Relaxed structures from a DFT study of H at the Σ13 (431)[-111] symmetric tilt grain boundary in fcc Cu

They can include metastable forms and reference structures, such as a clean host or a free molecule. Learned potentials proposed many of the starting structures, and made any amorphous part.

A periodic cell (Cu204H), relaxed in r2SCAN with the first 30 atoms held:
205
Lattice="8.2576 5.2632 0 -2.0644 10.5264 0 0 0 24.3957" pbc="T T T"
Cu -0.011 1.46 0
Cu 4.099 2.841 0
Cu 1.796 4.2 0
Cu 4.048 5.269 0
Cu 2.053 6.723 0
Cu -0.03 8.105 0
Cu 6.164 8.105 0
Cu 3.86 9.463 0
Cu -0.081 10.531 0
Cu 6.112 10.532 0
Cu 4.118 11.986 0
Cu 5.925 14.727 0
Cu 0.014 5.767 1.167
Cu 6.208 5.767 1.167
Cu 2.079 11.029 1.167
Cu 2.089 2.034 1.319
Cu 4.154 7.297 1.319
Cu 6.218 12.56 1.319
Cu -0.046 3.351 1.593
Cu 2.018 8.614 1.593
Cu 4.084 13.877 1.593
Cu -0.046 3.351 22.803
Cu 2.018 8.614 22.803
Cu 4.084 13.877 22.803
Cu 2.089 2.034 23.076
Cu 4.154 7.297 23.076
Cu 6.218 12.56 23.076
Cu 0.014 5.767 23.229
Cu 6.208 5.767 23.229
Cu 2.079 11.029 23.229
Cu 4.126 4.699 2.211
Cu -0.002 9.963 2.212
Cu 6.192 9.963 2.211
Cu 0.048 0.899 2.39
Cu 2.112 6.163 2.391
Cu 4.177 11.425 2.39
Cu 0.009 7.599 2.752
Cu 6.202 7.599 2.75
Cu 2.073 12.861 2.751
Cu 2.027 3.755 3.072
Cu 4.091 9.019 3.071
Cu 6.156 14.281 3.072
Cu 0.011 5.147 3.514
Cu 6.204 5.145 3.511
Cu 2.077 10.41 3.513
Cu 2.078 1.334 3.802
Cu 4.141 6.597 3.799
Cu 6.207 11.861 3.801
Cu -0.005 2.729 4.13
Cu 2.059 7.991 4.136
Cu 4.123 13.252 4.134
Cu 4.108 4.131 4.563
Cu -0.019 9.395 4.565
Cu 6.174 9.395 4.562
Cu 0.005 0.301 4.859
Cu 2.068 5.566 4.861
Cu 4.134 10.828 4.861
Cu 0.004 6.983 5.21
Cu 6.195 6.982 5.203
Cu 2.067 12.245 5.21
Cu 2.047 3.131 5.569
Cu 4.111 8.394 5.567
Cu 6.176 13.655 5.566
Cu -0.012 4.538 5.934
Cu 6.179 4.535 5.928
Cu 2.053 9.801 5.933
Cu 4.12 5.976 6.255
Cu -0.008 11.238 6.262
Cu 6.186 11.238 6.259
Cu -0.002 2.121 6.609
Cu 2.065 7.383 6.626
Cu 4.128 12.644 6.621
Cu 4.104 3.53 6.984
Cu -0.021 8.795 6.987
Cu 6.171 8.795 6.98
Cu 2.039 4.949 7.329
Cu 4.106 10.209 7.33
Cu 6.167 15.469 7.322
Cu 0.001 6.381 7.628
Cu 6.191 6.381 7.615
Cu 2.066 11.644 7.628
Cu 2.05 2.519 8.06
Cu 4.119 7.788 8.058
Cu 6.181 13.045 8.055
Cu -0.032 3.908 8.394
Cu 2.034 9.18 8.39
Cu 4.093 14.437 8.384
Cu 4.097 5.369 8.674
Cu -0.036 10.629 8.689
Cu 6.162 10.628 8.681
Cu 0.009 1.493 9.083
Cu 2.088 6.765 9.127
Cu 4.145 12.018 9.116
Cu 4.096 2.914 9.447
Cu -0.023 8.174 9.445
Cu 6.17 8.175 9.441
Cu 1.998 4.355 9.79
Cu 4.063 9.619 9.803
Cu 6.13 14.873 9.789
Cu -0.013 5.803 9.972
Cu 6.176 5.811 9.962
Cu 2.038 11.077 9.981
Cu 2.085 1.892 10.604
Cu 4.166 7.175 10.606
Cu 6.231 12.42 10.601
Cu -0.059 3.193 10.894
Cu 2.027 8.496 10.878
Cu 4.096 13.743 10.857
Cu 4.086 4.757 11.02
Cu -0.042 10.004 11.04
Cu 6.166 9.997 11.031
H 1.086 2.347 12.063
Cu 2.082 3.845 12.204
Cu 6.213 5.235 12.168
Cu 0.047 5.281 12.188
Cu 2.317 6.338 12.198
Cu 0.022 7.698 12.203
Cu 6.182 7.675 12.243
Cu 4.119 9.072 12.202
Cu 2.128 10.532 12.196
Cu 4.397 11.59 12.202
Cu 2.112 12.959 12.2
Cu 6.181 14.312 12.186
Cu 0.136 0.973 12.598
Cu 4.102 4.764 13.368
Cu 0.007 10.007 13.379
Cu 6.165 10.029 13.366
Cu 2.038 8.496 13.524
Cu 4.107 13.756 13.525
Cu -0.037 3.291 13.572
Cu 2.139 1.928 13.834
Cu 4.161 7.178 13.808
Cu 6.245 12.438 13.799
Cu 0.01 5.819 14.413
Cu 6.215 5.84 14.381
Cu 2.079 11.092 14.413
Cu 2.03 4.376 14.621
Cu 4.08 9.627 14.598
Cu 6.158 14.894 14.585
Cu 4.131 2.935 14.961
Cu -0.006 8.18 14.965
Cu 6.178 8.197 14.965
Cu 0.04 1.514 15.288
Cu 2.103 6.777 15.287
Cu 4.173 12.036 15.277
Cu 4.133 5.388 15.714
Cu -0.008 10.643 15.718
Cu 6.184 10.643 15.718
Cu -0.01 3.933 16.026
Cu 2.049 9.196 16.008
Cu 4.121 14.464 15.998
Cu 4.132 7.802 16.347
Cu 6.198 13.066 16.338
Cu 2.071 2.538 16.351
Cu 0.018 6.39 16.77
Cu 6.213 6.392 16.76
Cu 2.085 11.658 16.767
Cu 2.066 4.966 17.077
Cu 4.122 10.224 17.068
Cu 6.187 15.484 17.068
Cu 4.126 3.548 17.414
Cu -0.007 8.807 17.416
Cu 6.186 8.805 17.419
Cu 0.014 2.128 17.779
Cu 2.079 7.397 17.777
Cu 4.144 12.661 17.77
Cu 4.14 5.989 18.139
Cu 0.008 11.249 18.137
Cu 6.201 11.251 18.136
Cu 0.004 4.548 18.47
Cu 6.196 4.549 18.462
Cu 2.066 9.813 18.465
Cu 2.061 3.141 18.833
Cu 4.123 8.406 18.834
Cu 6.189 13.665 18.832
Cu 0.016 6.991 19.186
Cu 6.21 6.99 19.186
Cu 2.081 12.255 19.185
Cu 0.018 0.309 19.537
Cu 2.082 5.576 19.539
Cu 4.146 10.84 19.534
Cu 4.122 4.142 19.833
Cu -0.008 9.404 19.834
Cu 6.185 9.405 19.834
Cu 0.005 2.733 20.265
Cu 2.068 7.998 20.264
Cu 4.133 13.261 20.262
Cu 2.087 1.34 20.594
Cu 4.152 6.605 20.595
Cu 6.216 11.867 20.595
Cu 0.02 5.153 20.884
Cu 6.214 5.154 20.882
Cu 2.085 10.418 20.883
Cu 2.033 3.761 21.328
Cu 4.097 9.026 21.328
Cu 6.161 14.287 21.329
Cu 0.013 7.602 21.644
Cu 6.206 7.603 21.644
Cu 2.078 12.867 21.645
Cu 0.052 0.902 22.006
Cu 2.117 6.167 22.007
Cu 4.181 11.43 22.006
Cu 4.133 4.706 22.183
Cu 0.004 9.968 22.183
Cu 6.196 9.968 22.184

A periodic cell (Cu204H), relaxed in r2SCAN with the first 30 atoms held:
205
Lattice="8.2576 5.2632 0 -2.0644 10.5264 0 0 0 24.3957" pbc="T T T"
Cu -0.011 1.46 0
Cu 4.099 2.841 0
Cu 1.796 4.2 0
Cu 4.048 5.269 0
Cu 2.053 6.723 0
Cu -0.03 8.105 0
Cu 6.164 8.105 0
Cu 3.86 9.463 0
Cu -0.081 10.531 0
Cu 6.112 10.532 0
Cu 4.118 11.986 0
Cu 5.925 14.727 0
Cu 0.014 5.767 1.167
Cu 6.208 5.767 1.167
Cu 2.079 11.029 1.167
Cu 2.089 2.034 1.319
Cu 4.154 7.297 1.319
Cu 6.218 12.56 1.319
Cu -0.046 3.351 1.593
Cu 2.018 8.614 1.593
Cu 4.084 13.877 1.593
Cu -0.046 3.351 22.803
Cu 2.018 8.614 22.803
Cu 4.084 13.877 22.803
Cu 2.089 2.034 23.076
Cu 4.154 7.297 23.076
Cu 6.218 12.56 23.076
Cu 0.014 5.767 23.229
Cu 6.208 5.767 23.229
Cu 2.079 11.029 23.229
Cu 4.135 4.711 2.214
Cu 0.006 9.973 2.214
Cu 6.199 9.973 2.213
Cu 0.053 0.906 2.391
Cu 2.117 6.171 2.39
Cu 4.182 11.435 2.391
Cu 0.015 7.607 2.75
Cu 6.208 7.607 2.749
Cu 2.079 12.871 2.75
Cu 2.036 3.765 3.066
Cu 4.099 9.03 3.065
Cu 6.164 14.29 3.066
Cu 0.023 5.158 3.512
Cu 6.216 5.158 3.514
Cu 2.088 10.423 3.514
Cu 2.089 1.347 3.803
Cu 4.154 6.612 3.8
Cu 6.218 11.873 3.8
Cu 0.007 2.74 4.131
Cu 2.071 8.005 4.132
Cu 4.135 13.267 4.135
Cu 4.125 4.147 4.564
Cu -0.004 9.409 4.563
Cu 6.19 9.409 4.562
Cu 0.021 0.315 4.858
Cu 2.086 5.582 4.856
Cu 4.15 10.845 4.86
Cu 0.02 6.998 5.21
Cu 6.213 6.996 5.208
Cu 2.085 12.262 5.21
Cu 2.066 3.149 5.562
Cu 4.129 8.413 5.562
Cu 6.194 13.672 5.563
Cu 0.01 4.556 5.927
Cu 6.203 4.556 5.933
Cu 2.074 9.821 5.932
Cu 4.145 5.997 6.255
Cu 0.014 11.257 6.258
Cu 6.207 11.257 6.258
Cu 0.019 2.136 6.614
Cu 2.085 7.404 6.618
Cu 4.15 12.667 6.624
Cu 4.134 3.555 6.982
Cu 0.001 8.814 6.981
Cu 6.195 8.813 6.978
Cu 2.074 4.975 7.319
Cu 4.132 10.234 7.328
Cu 6.196 15.493 7.325
Cu 0.026 6.399 7.628
Cu 6.22 6.4 7.635
Cu 2.093 11.667 7.631
Cu 2.079 2.548 8.041
Cu 4.14 7.811 8.045
Cu 6.206 13.074 8.052
Cu 0 3.944 8.371
Cu 2.06 9.207 8.387
Cu 4.13 14.473 8.394
Cu 4.143 5.397 8.681
Cu 0.004 10.653 8.678
Cu 6.196 10.652 8.678
Cu 0.047 1.524 9.102
Cu 2.112 6.787 9.109
Cu 4.181 12.047 9.118
Cu 4.137 2.944 9.434
Cu 0.003 8.191 9.43
Cu 6.187 8.205 9.43
Cu 2.04 4.387 9.776
Cu 4.093 9.639 9.795
Cu 6.169 14.903 9.803
Cu 0.024 5.83 9.995
Cu 6.226 5.845 10.019
Cu 2.092 11.102 9.995
Cu 2.144 1.937 10.551
Cu 4.172 7.191 10.575
Cu 6.253 12.452 10.584
Cu -0.031 3.305 10.82
Cu 2.046 8.516 10.863
Cu 4.115 13.777 10.863
Cu 4.109 4.776 11.03
Cu 0.012 10.02 11.02
Cu 6.175 10.041 11.032
Cu 0.129 0.978 11.764
Cu 2.315 6.337 12.126
Cu 6.183 7.681 12.14
Cu 4.394 11.593 12.133
Cu 2.081 3.845 12.193
Cu 6.213 5.243 12.238
Cu 0.047 5.283 12.222
Cu 0.023 7.701 12.166
Cu 4.119 9.075 12.192
Cu 2.127 10.534 12.216
Cu 2.112 12.962 12.171
Cu 6.182 14.32 12.206
H 1.08 2.347 12.338
Cu 4.079 4.748 13.377
Cu -0.043 9.992 13.36
Cu 6.157 9.992 13.366
Cu -0.065 3.186 13.502
Cu 2.022 8.478 13.507
Cu 4.091 13.731 13.527
Cu 2.083 1.883 13.786
Cu 4.158 7.163 13.771
Cu 6.225 12.412 13.775
Cu -0.027 5.794 14.436
Cu 6.165 5.804 14.443
Cu 2.028 11.067 14.428
Cu 1.989 4.345 14.607
Cu 4.052 9.607 14.591
Cu 6.121 14.865 14.603
Cu 4.092 2.906 14.948
Cu -0.03 8.164 14.949
Cu 6.163 8.168 14.953
Cu 0.003 1.485 15.311
Cu 2.081 6.755 15.266
Cu 4.141 12.01 15.274
Cu 4.088 5.361 15.721
Cu -0.046 10.62 15.708
Cu 6.151 10.62 15.716
Cu -0.04 3.899 16.005
Cu 2.025 9.169 16.006
Cu 4.086 14.429 16.01
Cu 2.045 2.511 16.335
Cu 4.112 7.779 16.332
Cu 6.175 13.037 16.335
Cu -0.005 6.374 16.772
Cu 6.184 6.374 16.783
Cu 2.06 11.637 16.771
Cu 2.032 4.941 17.068
Cu 4.097 10.201 17.065
Cu 6.159 15.461 17.073
Cu 4.098 3.525 17.414
Cu -0.028 8.789 17.411
Cu 6.163 8.788 17.417
Cu -0.006 2.114 17.786
Cu 2.061 7.376 17.768
Cu 4.124 12.638 17.771
Cu 4.115 5.97 18.14
Cu -0.013 11.231 18.134
Cu 6.181 11.232 18.136
Cu -0.017 4.531 18.463
Cu 6.174 4.528 18.468
Cu 2.047 9.794 18.464
Cu 2.043 3.125 18.828
Cu 4.106 8.387 18.829
Cu 6.172 13.648 18.829
Cu 0.001 6.977 19.185
Cu 6.192 6.976 19.192
Cu 2.064 12.24 19.186
Cu 0.002 0.296 19.537
Cu 2.065 5.562 19.535
Cu 4.131 10.824 19.533
Cu 4.105 4.127 19.834
Cu -0.022 9.391 19.833
Cu 6.17 9.391 19.835
Cu -0.006 2.723 20.267
Cu 2.057 7.985 20.261
Cu 4.121 13.247 20.262
Cu 2.077 1.329 20.594
Cu 4.14 6.592 20.596
Cu 6.205 11.855 20.595
Cu 0.009 5.143 20.883
Cu 6.202 5.141 20.886
Cu 2.074 10.406 20.884
Cu 2.025 3.753 21.323
Cu 4.089 9.016 21.324
Cu 6.153 14.278 21.324
Cu 0.008 7.595 21.642
Cu 6.201 7.596 21.645
Cu 2.072 12.858 21.643
Cu 0.048 0.895 22.007
Cu 2.112 6.16 22.007
Cu 4.177 11.422 22.007
Cu 4.125 4.694 22.187
Cu -0.004 9.958 22.185
Cu 6.189 9.958 22.187

A periodic cell (Cu204H), relaxed in r2SCAN with the first 30 atoms held:
205
Lattice="8.2576 5.2632 0 -2.0644 10.5264 0 0 0 24.3957" pbc="T T T"
Cu -0.011 1.46 0
Cu 4.099 2.841 0
Cu 1.796 4.2 0
Cu 4.048 5.269 0
Cu 2.053 6.723 0
Cu -0.03 8.105 0
Cu 6.164 8.105 0
Cu 3.86 9.463 0
Cu -0.081 10.531 0
Cu 6.112 10.532 0
Cu 4.118 11.986 0
Cu 5.925 14.727 0
Cu 0.014 5.767 1.167
Cu 6.208 5.767 1.167
Cu 2.079 11.029 1.167
Cu 2.089 2.034 1.319
Cu 4.154 7.297 1.319
Cu 6.218 12.56 1.319
Cu -0.046 3.351 1.593
Cu 2.018 8.614 1.593
Cu 4.084 13.877 1.593
Cu -0.046 3.351 22.803
Cu 2.018 8.614 22.803
Cu 4.084 13.877 22.803
Cu 2.089 2.034 23.076
Cu 4.154 7.297 23.076
Cu 6.218 12.56 23.076
Cu 0.014 5.767 23.229
Cu 6.208 5.767 23.229
Cu 2.079 11.029 23.229
Cu 4.131 4.705 2.211
Cu 0.001 9.967 2.212
Cu 6.197 9.969 2.213
Cu 0.05 0.903 2.39
Cu 2.115 6.166 2.391
Cu 4.179 11.429 2.391
Cu 6.205 7.604 2.75
Cu 2.077 12.866 2.749
Cu 0.012 7.603 2.751
Cu 2.031 3.761 3.067
Cu 4.096 9.023 3.068
Cu 6.16 14.286 3.069
Cu 0.019 5.153 3.513
Cu 6.211 5.152 3.513
Cu 2.082 10.414 3.512
Cu 2.084 1.34 3.799
Cu 4.148 6.603 3.799
Cu 6.213 11.867 3.802
Cu 0.001 2.734 4.132
Cu 2.066 7.997 4.134
Cu 4.13 13.26 4.131
Cu 4.117 4.139 4.559
Cu -0.011 9.401 4.563
Cu 6.183 9.402 4.564
Cu 0.014 0.31 4.857
Cu 2.079 5.573 4.861
Cu 4.142 10.835 4.859
Cu 0.013 6.989 5.209
Cu 6.205 6.989 5.206
Cu 2.076 12.252 5.205
Cu 2.056 3.14 5.562
Cu 4.121 8.401 5.565
Cu 6.186 13.666 5.566
Cu 0 4.547 5.932
Cu 6.193 4.546 5.931
Cu 2.064 9.809 5.931
Cu 4.134 5.984 6.257
Cu 0.004 11.248 6.254
Cu 6.198 11.248 6.26
Cu 0.009 2.129 6.618
Cu 2.075 7.391 6.622
Cu 4.14 12.654 6.615
Cu 4.12 3.541 6.974
Cu -0.007 8.805 6.981
Cu 6.185 8.804 6.981
Cu 2.055 4.957 7.328
Cu 4.122 10.219 7.327
Cu 6.185 15.486 7.324
Cu 0.015 6.392 7.63
Cu 6.209 6.391 7.626
Cu 2.078 11.653 7.626
Cu 2.062 2.533 8.044
Cu 4.132 7.799 8.054
Cu 6.198 13.061 8.053
Cu -0.017 3.927 8.387
Cu 2.054 9.191 8.387
Cu 4.116 14.452 8.381
Cu 4.118 5.375 8.675
Cu -0.016 10.642 8.675
Cu 6.182 10.638 8.68
Cu 0.034 1.51 9.116
Cu 2.105 6.768 9.116
Cu 4.164 12.03 9.1
Cu 4.111 2.93 9.423
Cu 0 8.193 9.438
Cu 6.182 8.183 9.436
Cu 2.017 4.359 9.794
Cu 4.081 9.636 9.81
Cu 6.159 14.894 9.797
Cu 0.014 5.821 9.983
Cu 6.199 5.815 9.983
Cu 2.057 11.087 9.983
Cu 2.097 1.923 10.581
Cu 4.179 7.172 10.579
Cu 6.265 12.444 10.583
Cu 4.124 13.796 10.822
Cu -0.032 3.242 10.869
Cu 2.044 8.493 10.864
Cu 4.099 4.769 11.028
Cu -0.003 10.036 11.029
Cu 6.19 10.014 11.025
Cu 0.264 1.072 12.171
Cu 2.041 3.821 12.198
Cu 0.064 5.274 12.205
Cu 6.262 5.273 12.206
Cu 2.331 6.335 12.167
Cu 0.031 7.698 12.186
Cu 6.227 7.685 12.186
Cu 4.139 9.021 12.197
Cu 2.155 10.495 12.206
Cu 4.472 11.479 12.151
Cu 1.974 12.94 12.194
H 3.638 12.897 12.195
Cu 6.22 14.35 12.197
Cu 4.088 4.761 13.369
Cu -0.012 10.026 13.368
Cu 6.174 10.01 13.368
Cu -0.042 3.228 13.519
Cu 2.036 8.476 13.523
Cu 4.117 13.786 13.574
Cu 2.086 1.913 13.801
Cu 4.17 7.163 13.802
Cu 6.253 12.434 13.796
Cu -0.004 5.812 14.423
Cu 6.183 5.809 14.424
Cu 2.041 11.082 14.423
Cu 2.003 4.35 14.6
Cu 4.065 9.628 14.582
Cu 6.146 14.886 14.596
Cu 4.1 2.923 14.971
Cu -0.01 8.185 14.955
Cu 6.171 8.178 14.956
Cu 0.024 1.503 15.277
Cu 2.094 6.759 15.278
Cu 4.152 12.022 15.297
Cu 4.104 5.369 15.722
Cu -0.03 10.634 15.72
Cu 6.167 10.63 15.714
Cu -0.03 3.918 16.009
Cu 2.041 9.183 16.007
Cu 4.105 14.444 16.016
Cu 2.052 2.526 16.348
Cu 4.122 7.793 16.336
Cu 6.188 13.054 16.337
Cu 0.005 6.385 16.768
Cu 6.199 6.386 16.772
Cu 2.068 11.646 16.772
Cu 2.044 4.949 17.068
Cu 4.11 10.21 17.068
Cu 6.174 15.479 17.071
Cu 4.11 3.535 17.423
Cu -0.017 8.799 17.415
Cu 6.174 8.798 17.416
Cu 0.002 2.123 17.776
Cu 2.069 7.386 17.771
Cu 4.133 12.648 17.78
Cu 4.127 5.98 18.138
Cu -0.003 11.242 18.141
Cu 6.19 11.243 18.135
Cu -0.008 4.54 18.465
Cu 6.185 4.54 18.466
Cu 2.056 9.802 18.465
Cu 2.05 3.133 18.834
Cu 4.115 8.395 18.83
Cu 6.18 13.66 18.829
Cu 0.008 6.984 19.186
Cu 6.2 6.984 19.189
Cu 2.072 12.246 19.19
Cu 0.009 0.305 19.537
Cu 2.074 5.568 19.534
Cu 4.138 10.83 19.535
Cu 4.113 4.135 19.837
Cu -0.016 9.397 19.834
Cu 6.178 9.399 19.833
Cu -0.002 2.729 20.264
Cu 2.063 7.991 20.263
Cu 4.127 13.255 20.265
Cu 2.081 1.335 20.597
Cu 4.146 6.599 20.596
Cu 6.21 11.862 20.593
Cu 0.015 5.149 20.883
Cu 6.208 5.148 20.884
Cu 2.079 10.41 20.884
Cu 2.028 3.758 21.328
Cu 4.094 9.02 21.326
Cu 6.157 14.283 21.325
Cu 0.01 7.599 21.644
Cu 6.204 7.6 21.644
Cu 2.075 12.862 21.645
Cu 0.05 0.899 22.007
Cu 2.114 6.163 22.006
Cu 4.179 11.425 22.006
Cu 4.128 4.7 22.186
Cu -0.001 9.963 22.185
Cu 6.194 9.964 22.184

A periodic cell (Cu204H), relaxed in r2SCAN with the first 30 atoms held:
205
Lattice="8.2576 5.2632 0 -2.0644 10.5264 0 0 0 24.3957" pbc="T T T"
Cu -0.011 1.46 0
Cu 4.099 2.841 0
Cu 1.796 4.2 0
Cu 4.048 5.269 0
Cu 2.053 6.723 0
Cu -0.03 8.105 0
Cu 6.164 8.105 0
Cu 3.86 9.463 0
Cu -0.081 10.531 0
Cu 6.112 10.532 0
Cu 4.118 11.986 0
Cu 5.925 14.727 0
Cu 0.014 5.767 1.167
Cu 6.208 5.767 1.167
Cu 2.079 11.029 1.167
Cu 2.089 2.034 1.319
Cu 4.154 7.297 1.319
Cu 6.218 12.56 1.319
Cu -0.046 3.351 1.593
Cu 2.018 8.614 1.593
Cu 4.084 13.877 1.593
Cu -0.046 3.351 22.803
Cu 2.018 8.614 22.803
Cu 4.084 13.877 22.803
Cu 2.089 2.034 23.076
Cu 4.154 7.297 23.076
Cu 6.218 12.56 23.076
Cu 0.014 5.767 23.229
Cu 6.208 5.767 23.229
Cu 2.079 11.029 23.229
Cu 4.129 4.7 2.211
Cu 0 9.965 2.211
Cu 6.193 9.964 2.212
Cu 0.05 0.902 2.391
Cu 2.114 6.162 2.39
Cu 4.178 11.426 2.39
Cu 0.011 7.6 2.751
Cu 6.205 7.6 2.753
Cu 2.075 12.862 2.751
Cu 2.03 3.755 3.071
Cu 4.094 9.018 3.07
Cu 6.158 14.285 3.069
Cu 0.015 5.147 3.513
Cu 6.209 5.149 3.513
Cu 2.079 10.41 3.51
Cu 2.082 1.335 3.802
Cu 4.146 6.597 3.802
Cu 6.211 11.863 3.8
Cu -0.001 2.728 4.138
Cu 2.063 7.989 4.132
Cu 4.128 13.256 4.129
Cu 4.116 4.131 4.563
Cu -0.014 9.396 4.561
Cu 6.179 9.396 4.565
Cu 0.011 0.305 4.863
Cu 2.075 5.562 4.861
Cu 4.139 10.828 4.859
Cu 0.009 6.982 5.207
Cu 6.203 6.984 5.211
Cu 2.073 12.244 5.207
Cu 2.052 3.129 5.57
Cu 4.118 8.393 5.566
Cu 6.183 13.66 5.563
Cu -0.005 4.538 5.935
Cu 6.19 4.54 5.932
Cu 2.058 9.798 5.925
Cu 4.13 5.973 6.26
Cu 0 11.239 6.261
Cu 6.194 11.24 6.258
Cu 0.008 2.12 6.631
Cu 2.072 7.376 6.617
Cu 4.136 12.65 6.608
Cu 4.112 3.529 6.981
Cu -0.016 8.795 6.977
Cu 6.182 8.796 6.986
Cu 2.05 4.945 7.331
Cu 4.114 10.21 7.323
Cu 6.179 15.477 7.332
Cu 0.012 6.382 7.628
Cu 6.206 6.382 7.629
Cu 2.076 11.642 7.622
Cu 6.192 13.051 8.049
Cu 2.061 2.519 8.065
Cu 4.128 7.777 8.053
Cu -0.021 3.915 8.395
Cu 2.037 9.166 8.375
Cu 4.101 14.444 8.384
Cu 4.106 5.363 8.681
Cu -0.021 10.628 8.684
Cu 6.177 10.636 8.682
Cu 0.034 1.494 9.139
Cu 2.097 6.759 9.12
Cu 4.164 12.043 9.083
Cu 4.114 2.913 9.445
Cu -0.025 8.181 9.437
Cu 6.181 8.177 9.45
Cu 2.009 4.349 9.8
Cu 4.092 9.593 9.76
Cu 6.12 14.866 9.796
Cu -0.005 5.82 9.982
Cu 6.182 5.81 9.974
Cu 2.06 11.062 9.957
Cu 2.126 1.903 10.634
Cu 4.166 7.163 10.616
Cu 6.221 12.431 10.619
Cu -0.02 3.227 10.882
Cu 1.997 8.466 10.88
Cu 4.087 13.747 10.887
Cu 4.095 4.752 11.033
Cu -0.067 10.012 11.027
Cu 6.193 10.017 11.032
H 3.471 10.515 11.232
Cu 0.237 1.065 12.199
Cu 2.059 3.824 12.202
Cu 0.07 5.27 12.2
Cu 6.237 5.279 12.192
Cu 2.322 6.343 12.227
Cu 0.009 7.696 12.215
Cu 6.205 7.709 12.195
Cu 4.113 9.09 12.191
Cu 2.038 10.558 12.201
Cu 6.166 14.334 12.204
Cu 2.079 12.998 12.251
Cu 4.363 11.619 12.377
Cu 4.095 4.791 13.373
Cu -0.048 10.023 13.37
Cu 6.184 10.032 13.374
Cu -0.03 3.233 13.518
Cu 2.023 8.512 13.532
Cu 4.098 13.808 13.547
Cu 2.105 1.911 13.781
Cu 4.175 7.205 13.782
Cu 6.247 12.457 13.81
Cu 0.005 5.833 14.415
Cu 6.19 5.833 14.412
Cu 2.061 11.086 14.424
Cu 2.009 4.362 14.596
Cu 4.082 9.631 14.6
Cu 6.14 14.898 14.609
Cu 4.111 2.935 14.955
Cu -0.014 8.196 14.969
Cu 6.183 8.196 14.958
Cu 0.035 1.512 15.272
Cu 2.104 6.773 15.271
Cu 4.163 12.041 15.259
Cu 4.112 5.386 15.717
Cu -0.017 10.645 15.72
Cu 6.178 10.649 15.72
Cu -0.022 3.933 16.005
Cu 6.171 3.936 16.017
Cu 2.046 9.193 16.013
Cu 2.062 2.536 16.337
Cu 4.13 7.801 16.34
Cu 6.189 13.066 16.348
Cu 0.013 6.395 16.768
Cu 6.206 6.396 16.767
Cu 2.078 11.661 16.769
Cu 2.05 4.96 17.066
Cu 4.117 10.227 17.065
Cu 6.181 15.49 17.072
Cu 4.114 3.546 17.415
Cu -0.012 8.809 17.42
Cu 6.181 8.811 17.415
Cu 0.01 2.134 17.771
Cu 2.074 7.394 17.771
Cu 4.137 12.658 17.77
Cu 4.132 5.987 18.137
Cu 0.004 11.252 18.138
Cu 6.196 11.252 18.14
Cu -0.003 4.549 18.464
Cu 6.19 4.549 18.467
Cu 2.062 9.813 18.465
Cu 2.054 3.142 18.83
Cu 4.12 8.405 18.829
Cu 6.183 13.669 18.834
Cu 0.012 6.991 19.186
Cu 6.206 6.992 19.184
Cu 2.076 12.256 19.187
Cu 0.014 0.313 19.536
Cu 2.078 5.575 19.534
Cu 4.142 10.839 19.534
Cu 4.116 4.142 19.834
Cu -0.011 9.405 19.835
Cu 6.181 9.404 19.834
Cu 0.001 2.735 20.262
Cu 2.066 7.998 20.261
Cu 4.129 13.261 20.262
Cu 2.084 1.342 20.595
Cu 4.149 6.605 20.593
Cu 6.213 11.868 20.595
Cu 0.018 5.154 20.883
Cu 6.211 5.154 20.883
Cu 2.083 10.417 20.883
Cu 2.031 3.762 21.327
Cu 4.095 9.024 21.328
Cu 6.159 14.289 21.329
Cu 0.012 7.604 21.645
Cu 6.205 7.603 21.644
Cu 2.076 12.867 21.646
Cu 0.051 0.903 22.006
Cu 2.115 6.167 22.005
Cu 4.179 11.43 22.005
Cu 4.131 4.706 22.183
Cu 0.003 9.969 22.183
Cu 6.195 9.969 22.183
